Relaxed structures: R-3m Bi3Se4(0001) on Pnnm PtO2(110)

6 cells of Bi3Se4(0001) on 5 of PtO2(110), with [1-210] along [1-1-2]; the film is strained by +3.8% and −0.3% in the plane and −2.6% along its normal. The learned potential PET-MAD placed the film on the substrate, for up to three pairs of terminations. DFT then relaxed up to 6 Å on each side of the interface, with the rest of the substrate held and the rest of the film rigid, and the same atoms of each slab alone.

The interface (18 Bi, 140 O, 70 Pt and 24 Se atoms), relaxed in r2SCAN+rVV10:
252
Lattice="-6.3087 6.3826 0 -9.463 -6.3826 0 0 0 48" pbc="T T F"
O -9.466 -3.214 7.314
O -6.312 -3.214 7.314
O -9.466 3.169 7.314
O -6.312 3.169 7.314
O -3.157 3.169 7.314
O -14.196 -1.145 8.235
O -11.042 -1.145 8.235
O -7.887 -1.145 8.235
O -4.733 -1.145 8.235
O -7.887 5.238 8.235
Pt -9.466 -6.317 8.51
O -7.889 -5.095 8.52
Pt -11.044 -3.115 8.512
Pt -7.889 -3.115 8.512
Pt -4.735 -3.115 8.512
Pt -12.62 0.066 8.51
Pt -9.466 0.066 8.51
Pt -6.312 0.066 8.51
Pt -3.157 0.066 8.51
O -11.043 1.287 8.52
O -7.889 1.287 8.52
O -4.735 1.287 8.52
O -1.58 1.287 8.52
Pt -7.889 3.268 8.512
Pt -4.735 3.268 8.512
O -12.62 -2.954 9.768
O -9.466 -2.954 9.768
O -6.311 -2.954 9.768
O -9.466 3.429 9.768
O -6.311 3.429 9.768
O -12.617 -0.345 10.506
O -9.463 -0.345 10.506
O -6.309 -0.345 10.506
O -3.154 -0.345 10.506
O -6.309 6.037 10.506
O -11.041 -4.475 11.401
O -7.886 -4.475 11.401
O -11.041 1.908 11.401
O -7.886 1.908 11.401
O -4.732 1.908 11.401
Pt -9.464 -3.257 11.722
Pt -6.31 -3.257 11.722
Pt -14.195 -0.062 11.723
Pt -11.041 -0.062 11.723
Pt -7.886 -0.062 11.723
Pt -4.732 -0.062 11.723
Pt -1.578 -0.062 11.723
Pt -9.464 3.126 11.722
Pt -6.309 3.126 11.722
Pt -3.155 3.126 11.722
O -11.042 -2.042 12.03
O -7.887 -2.042 12.03
O -4.733 -2.042 12.03
O -7.887 4.341 12.03
O -4.733 4.341 12.03
O -9.463 -6.14 12.935
O -12.617 0.242 12.935
O -9.463 0.242 12.935
O -6.309 0.242 12.935
O -3.154 0.242 12.935
O -9.463 -3.583 13.704
O -6.309 -3.583 13.704
O -9.463 2.8 13.704
O -6.309 2.8 13.704
O -3.154 2.8 13.704
O -14.194 -1.279 14.596
O -11.04 -1.279 14.596
O -7.886 -1.279 14.596
O -4.731 -1.279 14.596
O -7.886 5.104 14.596
Pt -11.04 -3.258 14.915
Pt -7.886 -3.258 14.915
Pt -12.617 -0.066 14.915
Pt -9.463 -0.066 14.915
Pt -6.309 -0.066 14.915
Pt -3.154 -0.066 14.915
Pt -11.04 3.125 14.915
Pt -7.886 3.125 14.915
Pt -4.732 3.125 14.915
Pt -6.309 6.316 14.915
O -7.886 -5.236 15.234
O -11.04 1.146 15.234
O -7.886 1.146 15.234
O -4.731 1.146 15.234
O -1.577 1.146 15.234
O -12.617 -2.932 16.126
O -9.463 -2.932 16.126
O -6.309 -2.932 16.126
O -9.463 3.45 16.126
O -6.309 3.45 16.126
O -12.617 -0.375 16.895
O -9.463 -0.375 16.895
O -6.309 -0.375 16.895
O -3.154 -0.375 16.895
O -6.309 6.008 16.895
O -11.04 -4.454 17.787
O -7.886 -4.454 17.787
O -11.04 1.929 17.787
O -7.886 1.929 17.787
O -4.732 1.929 17.787
Pt -9.463 -3.241 18.106
Pt -6.309 -3.241 18.106
Pt -14.195 -0.05 18.106
Pt -11.04 -0.05 18.106
Pt -7.886 -0.05 18.106
Pt -4.731 -0.05 18.106
Pt -1.577 -0.05 18.106
Pt -9.463 3.142 18.106
Pt -6.309 3.142 18.106
Pt -3.154 3.142 18.106
O -11.04 -2.028 18.425
O -7.886 -2.028 18.425
O -4.731 -2.028 18.425
O -7.886 4.354 18.425
O -4.732 4.354 18.425
O -9.463 -6.107 19.317
O -12.617 0.276 19.317
O -9.463 0.276 19.317
O -6.309 0.276 19.317
O -3.154 0.276 19.317
O -9.463 -3.55 20.086
O -6.309 -3.55 20.086
O -9.463 2.833 20.086
O -6.309 2.833 20.086
O -3.154 2.833 20.086
O -14.194 -1.246 20.979
O -11.04 -1.246 20.979
O -7.886 -1.246 20.979
O -4.731 -1.246 20.979
O -7.886 5.137 20.979
Pt -11.04 -3.224 21.297
Pt -7.886 -3.224 21.297
Pt -12.617 -0.033 21.297
Pt -9.463 -0.033 21.297
Pt -6.309 -0.033 21.297
Pt -3.154 -0.033 21.297
Pt -11.04 3.158 21.297
Pt -7.886 3.158 21.297
Pt -4.731 3.158 21.297
Pt -6.309 6.349 21.297
O -7.886 -5.203 21.616
O -11.04 1.18 21.616
O -7.886 1.18 21.616
O -4.731 1.18 21.616
O -1.577 1.18 21.616
O -12.617 -2.899 22.508
O -9.463 -2.899 22.508
O -6.309 -2.899 22.508
O -9.463 3.483 22.508
O -6.309 3.483 22.508
O -12.617 -0.342 23.278
O -9.463 -0.342 23.278
O -6.309 -0.342 23.278
O -3.154 -0.342 23.278
O -6.309 6.041 23.278
O -11.027 -4.456 24.17
O -7.886 -4.45 24.182
O -11.046 1.94 24.19
O -7.895 1.944 24.168
O -4.731 1.936 24.162
Pt -3.143 3.141 24.445
Pt -9.457 -3.234 24.475
Pt -6.319 -3.23 24.494
Pt -1.576 -0.052 24.495
Pt -14.193 -0.047 24.5
Pt -11.042 -0.04 24.493
Pt -7.884 -0.029 24.48
Pt -4.735 -0.037 24.483
Pt -6.316 3.149 24.467
Pt -9.469 3.155 24.494
O -11.038 -2.025 24.778
O -7.888 -2.013 24.785
O -4.741 -2.017 24.808
O -7.889 4.359 24.803
O -4.725 4.351 24.777
O -9.466 -6.171 25.723
O -9.468 0.239 25.714
O -3.152 0.211 25.718
O -12.612 0.255 25.719
O -6.309 0.261 25.658
O -9.441 -3.581 26.446
O -6.338 2.839 26.418
O -3.134 2.773 26.37
O -6.332 -3.565 26.474
O -9.455 2.8 26.49
O -14.188 -1.264 27.335
O -11.027 -1.321 27.366
O -7.879 -1.297 27.35
O -4.73 -1.312 27.385
O -7.891 5.089 27.428
Pt -4.728 3.149 27.518
Pt -11.053 -3.321 27.602
Pt -7.88 -3.263 27.677
Pt -9.45 -0.094 27.746
Pt -11.015 3.099 27.706
Pt -7.9 3.114 27.708
Pt -12.595 -0.125 27.769
Pt -6.314 -0.109 27.754
Pt -3.167 -0.106 27.758
Pt -6.302 6.307 27.787
O -7.851 -5.242 28.103
O -11.026 1.117 28.134
O -7.873 1.139 28.09
O -1.592 1.124 28.061
O -4.756 1.175 28.051
O -3.189 3.177 28.82
O -9.553 -3.156 28.93
O -9.464 3.257 28.94
O -6.164 3.324 28.887
O -6.334 -3.05 28.953
Bi -6.284 -1.215 30.195
Se -12.61 -1.134 30.213
Se -9.072 -0.336 30.21
Se -3.501 -0.331 30.191
Se -9.329 -6.047 30.39
Bi -4.752 2.393 30.364
Bi -10.243 -2.672 30.884
Se -7.519 2.984 31.309
Se -11.584 2.396 31.383
Bi -1.535 -0.882 32.159
Bi -13.314 0.562 32.244
Bi -9.372 1.488 32.571
Se -11.111 -0.537 34.204
Se -7.937 -3.601 34.327
Se -6.818 0.546 34.324
Se -2.638 1.664 34.268
Se -9.902 3.787 34.333
Se -5.759 4.921 34.301
Bi -9.62 -5.417 35.817
Bi -12.774 -2.226 35.817
Bi -8.568 -1.162 35.817
Bi -4.362 -0.098 35.817
Bi -11.723 2.029 35.817
Bi -7.517 3.093 35.817
Se -10.339 -2.97 37.402
Se -6.133 -1.907 37.402
Se -1.927 -0.843 37.402
Se -13.493 0.221 37.402
Se -9.287 1.285 37.402
Se -5.082 2.348 37.402
Bi -7.913 -3.721 39.346
Bi -11.067 -0.53 39.346
Bi -6.861 0.534 39.346
Bi -2.655 1.598 39.346
Bi -10.016 3.725 39.346
Bi -5.81 4.789 39.346
Se -9.671 -5.507 40.686
Se -12.825 -2.316 40.686
Se -8.62 -1.252 40.686
Se -4.414 -0.188 40.686
Se -11.774 1.939 40.686
Se -7.568 3.003 40.686

The strained slab of R-3m Bi3Se4(0001) alone (18 Bi and 24 Se atoms), relaxed in r2SCAN+rVV10:
42
Lattice="-6.3087 6.3826 0 -9.463 -6.3826 0 0 0 23.04" pbc="T T F"
Se -9.637 -5.394 6.689
Se -12.791 -2.203 6.689
Se -8.585 -1.139 6.689
Se -4.38 -0.075 6.689
Se -11.74 2.052 6.689
Se -7.534 3.116 6.689
Bi -10.29 -2.902 8.025
Bi -6.084 -1.839 8.025
Bi -1.878 -0.775 8.025
Bi -13.444 0.289 8.025
Bi -9.238 1.353 8.025
Bi -5.032 2.417 8.025
Se -7.912 -3.68 9.944
Se -11.067 -0.489 9.944
Se -6.861 0.575 9.944
Se -2.655 1.639 9.944
Se -10.015 3.766 9.944
Se -5.809 4.83 9.944
Bi -9.638 -5.457 11.519
Bi -12.793 -2.266 11.519
Bi -8.587 -1.202 11.519
Bi -4.381 -0.139 11.519
Bi -11.741 1.989 11.519
Bi -7.536 3.053 11.519
Se -10.357 -3.011 13.104
Se -6.152 -1.947 13.104
Se -1.946 -0.883 13.104
Se -13.512 0.18 13.104
Se -9.306 1.244 13.104
Se -5.1 2.308 13.104
Bi -7.931 -3.761 15.048
Bi -11.086 -0.57 15.048
Bi -6.88 0.494 15.048
Bi -2.674 1.557 15.048
Bi -10.034 3.685 15.048
Bi -5.829 4.749 15.048
Se -9.69 -5.548 16.388
Se -12.844 -2.356 16.388
Se -8.638 -1.293 16.388
Se -4.433 -0.229 16.388
Se -11.793 1.899 16.388
Se -7.587 2.962 16.388
